Relaxed structures from a DFT study of B substituting for Si at the coincidence interface of Si-terminated CoSi2(111) with N-terminated WC-type TaN(0001)

They can include metastable forms and reference structures, such as a clean host or a free molecule. Learned potentials proposed many of the starting structures, and made any amorphous part.

A periodic cell (BCo35N48Si69Ta36), relaxed in r2SCAN with the first 45 atoms held:
189
Lattice="9.3964 3.255 0 -7.5171 6.51 0 -0.7754 0.2275 25.0582" pbc="T T T"
Ta 1.243 6.477 20.294
Ta -1.62 7.061 20.345
Ta -4.402 7.584 20.32
Ta 0.317 9.251 20.282
Ta 0.34 1.654 20.4
Ta -2.516 2.176 20.389
Ta 5.021 3.206 20.403
Ta 2.19 3.766 20.399
Ta -0.641 4.386 20.411
Ta -3.502 4.877 20.402
Ta -6.312 5.417 20.385
Ta 4.037 5.917 20.4
N -1.221 1.073 21.616
N 5.325 4.849 21.649
N 1.466 8.096 21.562
N -2.223 3.815 21.657
N -5.101 4.271 21.656
N -0.349 6.086 21.668
N -5.903 7.038 21.727
N -1.121 8.677 21.718
N 3.455 2.626 21.77
N 0.604 3.313 21.799
N 2.375 5.402 21.755
N -3.159 6.54 21.75
Si 0.085 7.573 22.545
Si -4.241 7.507 22.83
Si 1.646 4.193 22.98
Si -0.588 0.895 23.198
Si -2.207 4.074 23.346
Si 5.314 4.475 23.313
Si 3.679 7.435 23.266
Co -2.213 6.383 23.612
Co -6.064 6.495 23.664
Co 6.92 2.899 23.793
Co 3.489 3.047 23.754
Co 1.75 6.306 23.801
Co -0.223 3.015 23.899
Co -4.011 3.235 24.411
Si -0.274 5.268 24.539
Si -4.089 5.486 24.519
Si 1.522 8.485 24.531
Si -2.158 1.924 24.7
Si 1.625 2.029 24.684
Si 3.479 5.184 24.723
Si -2.314 8.387 24.719
Si -5.256 6.041 0.992
Si -1.424 6.009 0.988
Si 2.296 6.02 1.032
Si 0.434 2.756 1.112
Si 4.166 2.764 1.094
Si 0.361 9.235 1.054
Si 5.993 5.9 1.452
Co -3.344 4.889 1.689
Co 0.407 4.934 1.788
Co 2.264 8.193 1.766
Co -1.463 1.626 1.895
Co 2.305 1.641 1.869
Co 4.098 4.883 1.936
Co -1.514 8.136 1.879
Si 0.418 0.563 2.635
Si -1.461 3.84 2.636
Si -3.376 7.032 2.647
Si 0.393 7.083 2.608
Si 4.111 7.119 2.606
Si 2.226 3.804 2.666
Si 6.016 3.759 2.703
Si -3.4 4.884 4.082
Si 0.336 4.878 4.128
Si 2.208 8.151 4.117
Si -1.557 1.622 4.198
Si 2.227 1.61 4.171
Si 4.078 4.855 4.212
Si -1.556 8.125 4.18
Co 0.319 0.546 4.935
Co -1.551 3.8 4.928
Co 0.32 7.041 4.904
Co 4.112 7.071 4.874
Co 2.189 3.763 4.961
Co 5.953 3.779 4.988
Co -3.421 7.024 4.952
Si 2.223 5.975 5.6
Si 0.307 2.69 5.747
Si 4.079 2.685 5.747
Si -5.329 5.965 5.678
Si 5.952 5.95 5.713
Si 0.325 9.208 5.7
Si -1.563 5.953 5.751
Si 0.233 0.542 7.243
Si -1.625 3.724 7.194
Si 2.198 3.69 7.223
Si 4.022 7.009 7.152
Si -3.471 7.07 7.238
Si 0.267 7.053 7.166
Si 5.922 3.74 7.278
Co 2.187 5.92 7.87
Co -5.421 5.98 7.977
Co 0.277 9.13 8.018
Co 0.222 2.679 8.145
Co 4.027 2.69 8.116
Co 5.914 5.904 8.078
Co -1.634 5.902 8.167
Si 0.358 4.871 8.316
Si -3.604 4.851 8.43
Si 3.974 4.869 8.835
Si 2.173 8.021 8.762
Si -1.608 1.495 8.868
Si 2.142 1.595 8.905
Si -1.631 8.103 8.861
Si 1.762 5.698 10.14
Si -5.355 5.878 10.242
B -1.727 6.38 10.237
Si 0.374 9.01 10.248
Co -0.493 4.786 10.25
Si 5.882 5.737 10.348
Si 3.96 2.764 10.426
Si 0.286 2.522 10.466
Co -3.109 4.837 10.49
Co 2.097 7.749 11.086
Co -1.602 1.297 11.208
Co 3.642 5.08 11.154
Co -1.571 8.215 11.168
Co 2.209 1.427 11.262
Si -0.037 6.55 11.565
Si -3.351 6.794 11.575
Si 4.382 7.222 11.613
Si -1.678 3.532 11.664
Si 5.796 3.78 12.004
Si 2.163 3.667 12.225
Si -7.455 6.562 12.247
N -6.03 7.103 13.131
N 1.656 8.244 13.111
N -1.296 8.797 13.142
N -1.188 1.051 13.165
N 2.565 5.302 13.22
N -0.257 6.045 13.2
N 3.337 2.778 13.312
N 0.735 3.335 13.297
N -2.126 3.782 13.283
N -4.951 4.307 13.281
N 5.356 4.814 13.308
N -3.159 6.516 13.253
Ta -0.582 4.387 14.524
Ta -3.413 4.889 14.539
Ta -6.222 5.425 14.536
Ta 4.085 5.943 14.539
Ta 1.308 6.54 14.472
Ta -1.56 7.083 14.485
Ta -4.42 7.597 14.524
Ta 0.309 9.216 14.503
Ta 0.32 1.68 14.556
Ta -2.481 2.166 14.552
Ta 4.969 3.224 14.589
Ta 2.192 3.812 14.714
N -1.252 1.093 16.017
N -2.18 3.799 16.018
N -4.998 4.335 16.016
N 5.329 4.874 16.039
N -0.298 5.991 15.982
N -3.135 6.517 15.994
N -5.96 7.064 16.022
N 1.58 8.147 15.988
N -1.255 8.679 16.003
N 3.438 2.698 16.079
N 0.612 3.27 16.075
N 2.524 5.453 16.053
Ta -6.266 5.426 17.444
Ta 1.251 6.519 17.423
Ta -1.573 7.053 17.425
Ta 0.312 9.228 17.421
Ta 0.305 1.634 17.47
Ta -2.508 2.177 17.467
Ta 5.011 3.254 17.476
Ta 2.188 3.802 17.509
Ta -0.638 4.351 17.466
Ta -3.45 4.88 17.458
Ta 4.076 5.97 17.473
Ta -4.393 7.587 17.451
N 1.56 8.137 18.841
N -1.249 1.105 18.883
N 3.448 2.707 18.909
N 0.613 3.271 18.924
N -2.205 3.812 18.918
N -5.036 4.334 18.909
N 5.32 4.87 18.918
N 2.501 5.417 18.894
N -0.332 5.98 18.864
N -3.148 6.498 18.879
N -5.971 7.046 18.895
N -1.258 8.674 18.866

A periodic cell (BCo35N48Si69Ta36), relaxed in r2SCAN with the first 45 atoms held:
189
Lattice="9.3964 3.255 0 -7.5171 6.51 0 -0.7754 0.2275 25.0582" pbc="T T T"
Ta 1.243 6.477 20.294
Ta -1.62 7.061 20.345
Ta -4.402 7.584 20.32
Ta 0.317 9.251 20.282
Ta 0.34 1.654 20.4
Ta -2.516 2.176 20.389
Ta 5.021 3.206 20.403
Ta 2.19 3.766 20.399
Ta -0.641 4.386 20.411
Ta -3.502 4.877 20.402
Ta -6.312 5.417 20.385
Ta 4.037 5.917 20.4
N -1.221 1.073 21.616
N 5.325 4.849 21.649
N 1.466 8.096 21.562
N -2.223 3.815 21.657
N -5.101 4.271 21.656
N -0.349 6.086 21.668
N -5.903 7.038 21.727
N -1.121 8.677 21.718
N 3.455 2.626 21.77
N 0.604 3.313 21.799
N 2.375 5.402 21.755
N -3.159 6.54 21.75
Si 0.085 7.573 22.545
Si -4.241 7.507 22.83
Si 1.646 4.193 22.98
Si -0.588 0.895 23.198
Si -2.207 4.074 23.346
Si 5.314 4.475 23.313
Si 3.679 7.435 23.266
Co -2.213 6.383 23.612
Co -6.064 6.495 23.664
Co 6.92 2.899 23.793
Co 3.489 3.047 23.754
Co 1.75 6.306 23.801
Co -0.223 3.015 23.899
Co -4.011 3.235 24.411
Si -0.274 5.268 24.539
Si -4.089 5.486 24.519
Si 1.522 8.485 24.531
Si -2.158 1.924 24.7
Si 1.625 2.029 24.684
Si 3.479 5.184 24.723
Si -2.314 8.387 24.719
Si -5.23 6.017 0.99
Si -1.398 5.976 0.991
Si 2.325 5.985 1.035
Si 0.458 2.714 1.116
Si 4.192 2.735 1.098
Si 0.392 9.199 1.051
Si 6.035 5.854 1.45
Co -3.319 4.852 1.691
Co 0.442 4.89 1.794
Co 2.306 8.154 1.759
Co -1.427 1.574 1.906
Co 2.336 1.609 1.873
Co 4.129 4.849 1.946
Co -1.482 8.096 1.877
Si 0.459 0.512 2.641
Si -1.423 3.793 2.616
Si 0.433 7.044 2.589
Si 4.149 7.07 2.629
Si 6.048 3.713 2.717
Si 2.268 3.756 2.692
Si -3.341 6.986 2.655
Si -3.357 4.801 4.098
Si 0.415 4.787 4.139
Si 2.291 8.066 4.104
Si -1.486 1.502 4.208
Si 2.285 1.538 4.176
Si 4.133 4.779 4.225
Si -1.487 8.043 4.179
Co 0.414 0.431 4.943
Co -1.483 3.687 4.897
Co 0.431 6.968 4.868
Co 4.152 6.973 4.92
Co 2.274 3.677 5.011
Co 5.998 3.693 5.007
Co -3.373 6.952 4.961
Si -1.449 5.867 5.612
Si 0.387 2.585 5.721
Si -5.25 5.859 5.742
Si 2.269 5.864 5.705
Si 6.027 5.875 5.717
Si 0.397 9.113 5.683
Si 4.137 2.593 5.807
Si 0.385 0.359 7.234
Si -1.454 3.579 7.183
Si -3.397 6.948 7.229
Si 0.428 6.921 7.156
Si 4.069 6.89 7.201
Si 2.236 3.579 7.288
Si 5.984 3.649 7.268
Co -1.407 5.801 7.88
Co 0.367 9.084 7.978
Co 0.373 2.496 8.059
Co -5.282 5.756 8.117
Co 2.217 5.769 8.056
Co 5.971 5.839 8.077
Co 4.107 2.498 8.327
Si -3.279 4.781 8.347
Si -1.442 7.915 8.618
Si 4.09 4.739 8.661
Si -1.555 1.445 8.836
Si 0.35 4.648 8.839
Si 2.143 7.924 8.813
Si 2.179 1.404 8.931
Si -1.642 5.684 10.136
B 3.695 1.893 10.327
Si 0.255 2.408 10.313
Si 5.805 5.498 10.347
Si 0.218 9.025 10.265
Co -3.662 4.54 10.433
Si 2.175 5.617 10.364
Si -5.617 5.761 10.358
Co 4.015 3.792 10.666
Co -1.861 8.041 10.774
Co 1.965 7.787 11.14
Co -1.612 1.36 11.178
Co 0.173 4.491 11.215
Co 2.062 1.258 11.306
Si -3.488 6.579 11.53
Si -1.932 3.621 11.591
Si -0.029 6.809 11.611
Si 4.033 6.974 11.706
Si 5.847 3.655 12.035
Si 2.291 3.932 12.237
Si -7.489 6.581 12.215
N -1.186 1.087 13.139
N -6.055 7.108 13.133
N 1.619 8.265 13.138
N 0.726 3.416 13.195
N -0.259 6.102 13.17
N -3.179 6.517 13.216
N -1.3 8.821 13.167
N 3.348 2.841 13.285
N -2.184 3.823 13.269
N -5.029 4.315 13.278
N 5.361 4.819 13.291
N 2.518 5.373 13.314
Ta 0.311 1.721 14.523
Ta -2.486 2.19 14.536
Ta -0.608 4.406 14.5
Ta -3.45 4.901 14.525
Ta -6.247 5.448 14.542
Ta 1.281 6.56 14.507
Ta -1.599 7.102 14.473
Ta -4.436 7.635 14.486
Ta 0.295 9.243 14.508
Ta 4.957 3.251 14.599
Ta 4.089 5.948 14.557
Ta 2.176 3.842 14.709
N -1.257 1.115 16.007
N -2.196 3.818 16.003
N -5.017 4.348 16.017
N 5.324 4.891 16.047
N -0.318 6.003 15.978
N -3.152 6.532 15.98
N -5.969 7.088 16.006
N 1.565 8.167 15.995
N -1.265 8.692 16.006
N 3.426 2.713 16.076
N 0.595 3.293 16.058
N 2.509 5.462 16.069
Ta -6.274 5.439 17.445
Ta 1.239 6.531 17.431
Ta -1.583 7.063 17.422
Ta -4.401 7.597 17.442
Ta 0.304 9.243 17.422
Ta 0.298 1.649 17.46
Ta -2.514 2.191 17.464
Ta 5.004 3.264 17.478
Ta 2.178 3.81 17.508
Ta -0.649 4.363 17.457
Ta -3.46 4.891 17.453
Ta 4.068 5.979 17.481
N 1.555 8.146 18.843
N -1.252 1.113 18.881
N 3.442 2.711 18.907
N 0.607 3.276 18.921
N -2.21 3.819 18.916
N -5.04 4.341 18.91
N 5.318 4.876 18.919
N 2.495 5.42 18.896
N -0.34 5.985 18.864
N -3.154 6.505 18.875
N -5.976 7.055 18.89
N -1.263 8.679 18.866

A periodic cell (BCo35N48Si69Ta36), relaxed in r2SCAN with the first 45 atoms held:
189
Lattice="9.3964 3.255 0 -7.5171 6.51 0 -0.7754 0.2275 25.0582" pbc="T T T"
Ta 1.243 6.477 20.294
Ta -1.62 7.061 20.345
Ta -4.402 7.584 20.32
Ta 0.317 9.251 20.282
Ta 0.34 1.654 20.4
Ta -2.516 2.176 20.389
Ta 5.021 3.206 20.403
Ta 2.19 3.766 20.399
Ta -0.641 4.386 20.411
Ta -3.502 4.877 20.402
Ta -6.312 5.417 20.385
Ta 4.037 5.917 20.4
N -1.221 1.073 21.616
N 5.325 4.849 21.649
N 1.466 8.096 21.562
N -2.223 3.815 21.657
N -5.101 4.271 21.656
N -0.349 6.086 21.668
N -5.903 7.038 21.727
N -1.121 8.677 21.718
N 3.455 2.626 21.77
N 0.604 3.313 21.799
N 2.375 5.402 21.755
N -3.159 6.54 21.75
Si 0.085 7.573 22.545
Si -4.241 7.507 22.83
Si 1.646 4.193 22.98
Si -0.588 0.895 23.198
Si -2.207 4.074 23.346
Si 5.314 4.475 23.313
Si 3.679 7.435 23.266
Co -2.213 6.383 23.612
Co -6.064 6.495 23.664
Co 6.92 2.899 23.793
Co 3.489 3.047 23.754
Co 1.75 6.306 23.801
Co -0.223 3.015 23.899
Co -4.011 3.235 24.411
Si -0.274 5.268 24.539
Si -4.089 5.486 24.519
Si 1.522 8.485 24.531
Si -2.158 1.924 24.7
Si 1.625 2.029 24.684
Si 3.479 5.184 24.723
Si -2.314 8.387 24.719
Si -1.386 6.026 0.988
Si 2.34 6.047 1.034
Si -5.213 6.066 0.994
Si 0.408 9.252 1.048
Si 0.469 2.776 1.109
Si 4.203 2.789 1.096
Si 6.063 5.928 1.458
Co -3.295 4.916 1.701
Co 0.455 4.957 1.784
Co 2.323 8.222 1.768
Co -1.408 1.635 1.902
Co 2.347 1.673 1.87
Co 4.155 4.919 1.94
Co -1.464 8.163 1.873
Si -1.397 3.859 2.634
Si -3.324 7.068 2.634
Si 0.455 7.116 2.582
Si 4.173 7.147 2.634
Si 0.479 0.592 2.658
Si 2.285 3.838 2.668
Si 6.072 3.79 2.708
Si -3.306 4.924 4.092
Si 0.446 4.923 4.12
Si 2.341 8.214 4.117
Si -1.444 1.645 4.202
Si 2.315 1.682 4.172
Si 4.173 4.931 4.222
Si -1.452 8.188 4.175
Co -1.432 3.813 4.923
Co -3.343 7.09 4.923
Co 0.475 7.111 4.853
Co 4.219 7.135 4.922
Co 0.453 0.603 4.977
Co 2.293 3.835 4.974
Co 6.045 3.846 4.996
Si -1.414 6.022 5.547
Si 2.333 6.032 5.678
Si 0.436 9.27 5.665
Si 0.442 2.75 5.787
Si 4.175 2.759 5.758
Si -5.214 6.025 5.761
Si 6.068 6.014 5.753
Si 0.491 7.151 7.138
Si -1.422 3.774 7.198
Si 4.175 7.106 7.2
Si -3.38 7.171 7.199
Si 0.43 0.61 7.275
Si 2.323 3.826 7.252
Si 6.023 3.861 7.284
Co -1.418 6.063 7.779
Co 2.364 6.022 7.993
Co 0.413 9.282 7.953
Co -3.364 2.778 8.146
Co 4.142 2.757 8.143
Co 0.444 2.768 8.231
Co -5.24 6.012 8.158
Si -3.245 5.005 8.338
Si 0.43 5.022 8.473
Si -1.475 8.147 8.742
Si 2.234 8.14 8.84
Si -1.474 1.623 8.857
Si 4.135 4.895 8.921
Si 2.324 1.653 8.969
Si -1.51 5.864 10.051
Si 0.323 9.178 10.155
Si 2.233 5.919 10.282
Co -3.505 4.74 10.429
Si 6.019 5.714 10.393
Si -5.484 6.048 10.422
Si 0.424 2.332 10.507
Si 4.15 2.681 10.451
Co 0.352 4.555 10.582
Co -1.425 7.996 11.062
Co -1.518 1.377 11.204
Co 1.912 8.016 11.209
Co 4.085 4.973 11.384
Co 2.412 1.53 11.545
Si -1.681 3.749 11.561
Si -3.27 6.676 11.578
Si 4.105 7.227 11.632
Si 0.176 6.478 11.682
Si 5.998 3.626 11.983
Si 1.893 3.835 12.185
B -7.514 6.53 12.845
N -1.151 0.984 13.12
N 5.29 4.772 13.148
N -6.135 7.054 13.149
N 1.617 8.31 13.137
N -1.295 8.741 13.107
N 3.215 2.693 13.203
N -2.13 3.804 13.23
N 2.466 5.27 13.218
N -5.035 4.308 13.287
N -0.287 6.024 13.271
N -3.157 6.471 13.265
N 0.654 3.303 13.364
Ta -2.508 2.147 14.486
Ta 4.928 3.205 14.526
Ta -3.453 4.852 14.523
Ta 4.066 5.903 14.515
Ta 1.282 6.542 14.51
Ta -1.593 7.075 14.509
Ta -4.46 7.575 14.505
Ta 0.259 9.211 14.539
Ta 0.291 1.679 14.59
Ta -0.626 4.369 14.557
Ta -6.241 5.402 14.578
Ta 2.171 3.785 14.695
N -1.282 1.088 16.017
N -2.207 3.78 16.004
N -5.019 4.309 16.013
N 5.307 4.862 16
N 2.504 5.436 16.043
N -0.318 5.983 16
N -3.156 6.498 15.989
N -5.979 7.054 16.034
N 1.556 8.14 16.011
N -1.289 8.676 15.998
N 3.423 2.678 16.051
N 0.598 3.263 16.087
Ta 1.237 6.509 17.434
Ta -1.591 7.046 17.43
Ta -4.406 7.577 17.447
Ta 0.291 9.223 17.429
Ta 0.289 1.628 17.48
Ta -2.527 2.168 17.452
Ta 4.994 3.247 17.457
Ta 2.176 3.792 17.503
Ta -0.655 4.343 17.474
Ta -3.465 4.868 17.454
Ta -6.279 5.415 17.456
Ta 4.063 5.956 17.464
N 1.55 8.133 18.845
N -1.263 1.104 18.882
N 3.441 2.702 18.903
N 0.606 3.268 18.926
N -2.216 3.805 18.916
N -5.042 4.325 18.908
N 5.313 4.863 18.91
N 2.494 5.409 18.892
N -0.342 5.975 18.869
N -3.157 6.492 18.879
N -5.978 7.042 18.897
N -1.271 8.672 18.865

A periodic cell (BCo35N48Si69Ta36), relaxed in r2SCAN with the first 45 atoms held:
189
Lattice="9.3964 3.255 0 -7.5171 6.51 0 -0.7754 0.2275 25.0582" pbc="T T T"
Ta 1.243 6.477 20.294
Ta -1.62 7.061 20.345
Ta -4.402 7.584 20.32
Ta 0.317 9.251 20.282
Ta 0.34 1.654 20.4
Ta -2.516 2.176 20.389
Ta 5.021 3.206 20.403
Ta 2.19 3.766 20.399
Ta -0.641 4.386 20.411
Ta -3.502 4.877 20.402
Ta -6.312 5.417 20.385
Ta 4.037 5.917 20.4
N -1.221 1.073 21.616
N 5.325 4.849 21.649
N 1.466 8.096 21.562
N -2.223 3.815 21.657
N -5.101 4.271 21.656
N -0.349 6.086 21.668
N -5.903 7.038 21.727
N -1.121 8.677 21.718
N 3.455 2.626 21.77
N 0.604 3.313 21.799
N 2.375 5.402 21.755
N -3.159 6.54 21.75
Si 0.085 7.573 22.545
Si -4.241 7.507 22.83
Si 1.646 4.193 22.98
Si -0.588 0.895 23.198
Si -2.207 4.074 23.346
Si 5.314 4.475 23.313
Si 3.679 7.435 23.266
Co -2.213 6.383 23.612
Co -6.064 6.495 23.664
Co 6.92 2.899 23.793
Co 3.489 3.047 23.754
Co 1.75 6.306 23.801
Co -0.223 3.015 23.899
Co -4.011 3.235 24.411
Si -0.274 5.268 24.539
Si -4.089 5.486 24.519
Si 1.522 8.485 24.531
Si -2.158 1.924 24.7
Si 1.625 2.029 24.684
Si 3.479 5.184 24.723
Si -2.314 8.387 24.719
Si -1.38 6.013 0.99
Si 2.345 6.032 1.037
Si -5.21 6.053 0.996
Si 0.474 2.761 1.113
Si 4.207 2.775 1.099
Si 0.413 9.238 1.051
Si 6.073 5.907 1.458
Co -3.29 4.897 1.699
Co 0.462 4.941 1.79
Co 2.328 8.204 1.77
Co -1.398 1.617 1.909
Co 2.353 1.656 1.874
Co 4.162 4.901 1.943
Co -1.458 8.145 1.877
Si -1.389 3.84 2.641
Si -3.316 7.045 2.64
Si 0.461 7.098 2.595
Si 4.181 7.127 2.636
Si 0.487 0.571 2.668
Si 2.293 3.819 2.677
Si 6.081 3.77 2.714
Si -3.294 4.891 4.098
Si 0.459 4.894 4.129
Si 2.347 8.178 4.122
Si -1.427 1.612 4.212
Si 2.328 1.645 4.179
Si 4.187 4.897 4.228
Si -1.441 8.152 4.184
Co -1.418 3.786 4.932
Co -3.33 7.049 4.932
Co 0.484 7.077 4.873
Co 4.227 7.101 4.925
Co 0.467 0.558 4.988
Co 2.31 3.796 4.984
Co 6.06 3.81 5.002
Si -1.403 5.989 5.585
Si 2.343 5.99 5.689
Si 6.082 5.98 5.749
Si 0.447 9.231 5.694
Si 0.458 2.707 5.782
Si 4.192 2.714 5.771
Si -5.196 5.984 5.776
Si -1.389 3.726 7.211
Si -3.338 7.108 7.207
Si 0.513 7.094 7.163
Si 4.181 7.057 7.205
Si 0.457 0.544 7.286
Si 2.341 3.759 7.271
Si 6.048 3.803 7.289
Co -1.37 6.004 7.831
Co 2.376 5.951 7.999
Co 0.435 9.236 7.99
Co 6.039 5.984 8.123
Co 0.463 2.692 8.201
Co 4.179 2.68 8.154
Co -5.21 5.951 8.182
Si -3.207 4.946 8.344
Si 0.458 4.935 8.572
Si -1.433 8.09 8.787
Si 2.244 8.071 8.841
Si -1.459 1.59 8.854
Si 4.153 4.824 8.914
Si 2.332 1.605 8.995
Si -1.498 5.846 10.106
Si 0.344 9.157 10.217
Si 2.279 5.812 10.295
Co -3.545 4.748 10.427
Si 6.015 5.72 10.364
Si -5.5 5.971 10.43
Si 0.43 2.415 10.497
Si 4.217 2.594 10.454
Co 0.338 4.659 10.741
Co -1.326 7.889 11.123
Co -1.511 1.432 11.182
Co 1.955 7.925 11.185
Co 4.166 4.87 11.345
Co 2.398 1.499 11.521
Si -1.738 3.755 11.57
Si -3.278 6.673 11.584
Si 4.122 7.129 11.639
B -0.231 6.212 11.837
Si 6.033 3.618 11.982
Si 1.966 3.834 12.21
Si -7.477 6.616 12.281
N 5.293 4.778 13.144
N 1.608 8.252 13.147
N -1.28 8.753 13.111
N -1.217 1.067 13.163
N 3.222 2.73 13.202
N -2.15 3.822 13.244
N -0.315 6.01 13.219
N -6.059 7.099 13.172
N -5.035 4.297 13.28
N 2.458 5.277 13.259
N -3.161 6.479 13.272
N 0.656 3.322 13.352
Ta -2.523 2.162 14.497
Ta 4.931 3.217 14.528
Ta -3.463 4.865 14.528
Ta 4.056 5.913 14.522
Ta 1.268 6.548 14.466
Ta -1.597 7.093 14.502
Ta -4.445 7.596 14.511
Ta 0.281 9.225 14.519
Ta 0.286 1.683 14.582
Ta -0.636 4.369 14.557
Ta -6.257 5.417 14.554
Ta 2.162 3.795 14.708
N -1.284 1.096 16.013
N -2.213 3.791 16.008
N -5.028 4.319 16.011
N 5.301 4.866 16.005
N 2.499 5.443 16.047
N -0.325 5.991 15.986
N -3.156 6.507 15.991
N -5.978 7.062 16.026
N 1.555 8.143 15.991
N -1.282 8.685 15.991
N 3.425 2.688 16.056
N 0.591 3.267 16.089
Ta -6.282 5.42 17.448
Ta 1.233 6.515 17.424
Ta -1.59 7.051 17.427
Ta -4.406 7.583 17.448
Ta 0.292 9.228 17.422
Ta 0.287 1.631 17.478
Ta -2.529 2.173 17.454
Ta 4.995 3.252 17.458
Ta 2.174 3.797 17.507
Ta -0.658 4.349 17.472
Ta -3.469 4.875 17.456
Ta 4.058 5.962 17.465
N 1.549 8.134 18.841
N -1.263 1.105 18.881
N 3.441 2.705 18.904
N 0.604 3.27 18.926
N -2.217 3.808 18.916
N -5.045 4.329 18.908
N 5.311 4.867 18.912
N 2.492 5.413 18.892
N -0.343 5.978 18.867
N -3.157 6.495 18.878
N -5.979 7.044 18.895
N -1.27 8.675 18.863

A periodic cell (BCo35N48Si69Ta36), relaxed in r2SCAN with the first 45 atoms held:
189
Lattice="9.3964 3.255 0 -7.5171 6.51 0 -0.7754 0.2275 25.0582" pbc="T T T"
Ta 1.243 6.477 20.294
Ta -1.62 7.061 20.345
Ta -4.402 7.584 20.32
Ta 0.317 9.251 20.282
Ta 0.34 1.654 20.4
Ta -2.516 2.176 20.389
Ta 5.021 3.206 20.403
Ta 2.19 3.766 20.399
Ta -0.641 4.386 20.411
Ta -3.502 4.877 20.402
Ta -6.312 5.417 20.385
Ta 4.037 5.917 20.4
N -1.221 1.073 21.616
N 5.325 4.849 21.649
N 1.466 8.096 21.562
N -2.223 3.815 21.657
N -5.101 4.271 21.656
N -0.349 6.086 21.668
N -5.903 7.038 21.727
N -1.121 8.677 21.718
N 3.455 2.626 21.77
N 0.604 3.313 21.799
N 2.375 5.402 21.755
N -3.159 6.54 21.75
Si 0.085 7.573 22.545
Si -4.241 7.507 22.83
Si 1.646 4.193 22.98
Si -0.588 0.895 23.198
Si -2.207 4.074 23.346
Si 5.314 4.475 23.313
Si 3.679 7.435 23.266
Co -2.213 6.383 23.612
Co -6.064 6.495 23.664
Co 6.92 2.899 23.793
Co 3.489 3.047 23.754
Co 1.75 6.306 23.801
Co -0.223 3.015 23.899
Co -4.011 3.235 24.411
Si -0.274 5.268 24.539
Si -4.089 5.486 24.519
Si 1.522 8.485 24.531
Si -2.158 1.924 24.7
Si 1.625 2.029 24.684
Si 3.479 5.184 24.723
Si -2.314 8.387 24.719
Si -5.233 6.022 0.999
Si -1.402 5.988 0.994
Si 2.323 5.997 1.039
Si 0.463 2.73 1.117
Si 4.196 2.745 1.1
Si 0.393 9.209 1.056
Si 6.038 5.869 1.453
Co -3.323 4.86 1.701
Co 0.436 4.91 1.798
Co 2.299 8.162 1.775
Co -1.421 1.593 1.903
Co 2.343 1.621 1.878
Co 4.134 4.863 1.945
Co -1.478 8.107 1.887
Si 0.464 0.53 2.642
Si -1.421 3.81 2.635
Si 0.43 7.053 2.637
Si 6.056 3.729 2.707
Si 2.264 3.78 2.675
Si -3.338 6.996 2.66
Si 4.144 7.079 2.652
Si -3.352 4.816 4.115
Si 0.409 4.836 4.15
Si 2.283 8.087 4.135
Si -1.476 1.551 4.211
Si 2.301 1.563 4.192
Si 4.149 4.814 4.234
Si -1.477 8.06 4.199
Co 0.412 0.469 4.93
Co -1.477 3.733 4.922
Co 0.42 6.989 4.942
Co 2.27 3.734 4.968
Co 6.026 3.723 4.98
Co -3.35 6.953 4.96
Co 4.15 7.003 4.953
Si 0.397 2.634 5.723
Si 4.146 2.621 5.748
Si -5.242 5.898 5.749
Si -1.461 5.888 5.728
Si 6.034 5.906 5.722
Si 0.404 9.151 5.711
Si 2.274 5.896 5.763
Si 0.383 0.426 7.216
Si -1.465 3.665 7.22
Si 0.385 6.961 7.245
Si 2.27 3.668 7.255
Si 6.003 3.681 7.263
Si -3.363 6.926 7.264
Si 4.108 6.936 7.268
Co 0.417 2.555 8.041
Co 6.028 5.857 8.03
Co 0.382 9.139 8.016
Co 4.133 2.584 8.08
Co -1.457 5.818 8.053
Co 2.209 5.812 8.109
Co -5.289 5.871 8.077
Si -3.395 4.763 8.703
Si -1.5 1.541 8.821
Si 4.149 4.769 8.808
Si -1.496 8.008 8.803
Si 2.221 8.006 8.819
Si 2.302 1.499 8.896
Si 0.359 4.663 8.895
Si 0.33 9.229 10.239
Si 0.44 2.391 10.259
Si -1.497 5.69 10.316
Si 6.088 5.825 10.324
Si -5.417 5.857 10.348
Si 4.138 2.59 10.374
Si 2.199 5.733 10.376
Co -3.45 4.75 10.897
Co 4.175 4.802 11.062
Co 1.982 7.915 11.129
Co -1.403 8.017 11.079
Co -1.448 1.573 11.226
Co 2.258 1.407 11.382
Co 0.147 4.233 11.412
Si -3.285 6.864 11.602
Si 4.042 7.026 11.645
Si 0.241 6.581 11.697
B -1.924 3.687 11.769
Si 6.025 3.693 11.949
Si 2.339 3.956 12.214
Si -7.438 6.606 12.235
N -1.172 1.089 13.136
N -6.031 7.124 13.134
N 1.613 8.262 13.142
N -1.267 8.794 13.098
N 0.694 3.408 13.236
N -2.187 3.826 13.167
N 5.307 4.794 13.164
N 3.297 2.805 13.253
N -5.042 4.298 13.255
N 2.491 5.368 13.342
N -0.24 6.081 13.259
N -3.155 6.551 13.269
Ta 0.305 1.709 14.543
Ta -2.504 2.18 14.473
Ta 4.96 3.239 14.537
Ta -0.622 4.389 14.495
Ta -3.456 4.891 14.501
Ta -6.241 5.442 14.539
Ta 4.084 5.941 14.549
Ta 1.293 6.558 14.549
Ta -1.578 7.098 14.494
Ta -4.441 7.625 14.51
Ta 0.301 9.25 14.502
Ta 2.167 3.824 14.707
N -1.265 1.115 15.995
N -2.203 3.808 15.98
N -5.014 4.341 16.007
N 5.323 4.881 16.014
N -0.317 5.994 15.992
N -3.148 6.523 15.981
N -5.968 7.081 16.015
N 1.568 8.168 16.002
N -1.266 8.694 15.989
N 3.432 2.707 16.06
N 0.588 3.284 16.061
N 2.51 5.451 16.07
Ta -2.518 2.186 17.445
Ta -3.459 4.886 17.445
Ta -6.273 5.435 17.445
Ta 1.24 6.526 17.44
Ta -1.583 7.062 17.424
Ta -4.399 7.595 17.444
Ta 0.302 9.243 17.418
Ta 0.295 1.644 17.463
Ta 5.005 3.263 17.459
Ta 2.178 3.805 17.506
Ta -0.653 4.357 17.457
Ta 4.07 5.974 17.473
N 1.555 8.145 18.842
N -1.257 1.112 18.876
N 3.445 2.71 18.903
N 0.605 3.275 18.92
N -2.213 3.815 18.91
N -5.039 4.338 18.906
N 5.318 4.873 18.911
N 2.497 5.417 18.894
N -0.341 5.982 18.865
N -3.154 6.501 18.874
N -5.976 7.053 18.89
N -1.265 8.681 18.862
